Relaxed structures: bilayer Ta2PdSe6

The layers stand free in vacuum.

The bilayer (2 Pd, 12 Se and 4 Ta atoms), relaxed in r2SCAN+rVV10:
18
Lattice="3.3845 0 0 -1.6922 9.5233 0 0 0 25.92" pbc="T T F"
Se 0 9.007 7.918
Se 1.692 3.028 8.468
Se 0 5.898 8.473
Ta 1.692 7.681 9.389
Pd 1.692 0.997 9.851
Ta 0 3.841 10.284
Se 1.692 5.621 11.206
Se 0 8.476 11.214
Se 1.692 2.532 11.765
Se 0 0.509 14.155
Se 0 4.087 14.706
Se 1.692 6.943 14.714
Ta 0 8.723 15.636
Pd 0 2.044 16.069
Ta 1.692 4.883 16.531
Se 0 6.666 17.447
Se 0 0.012 17.452
Se 0 3.557 18.002

One layer alone (1 Pd, 6 Se and 2 Ta atoms), relaxed in r2SCAN+rVV10:
9
Lattice="3.3845 0 0 -1.6922 9.5233 0 0 0 25.92" pbc="T T F"
Se 0 0.525 14.147
Se 0 4.082 14.714
Se 1.692 6.939 14.714
Ta 0 8.725 15.622
Pd 0 2.042 16.079
Ta 1.692 4.882 16.536
Se 0 0.002 17.444
Se 0 6.669 17.445
Se 0 3.558 18.011
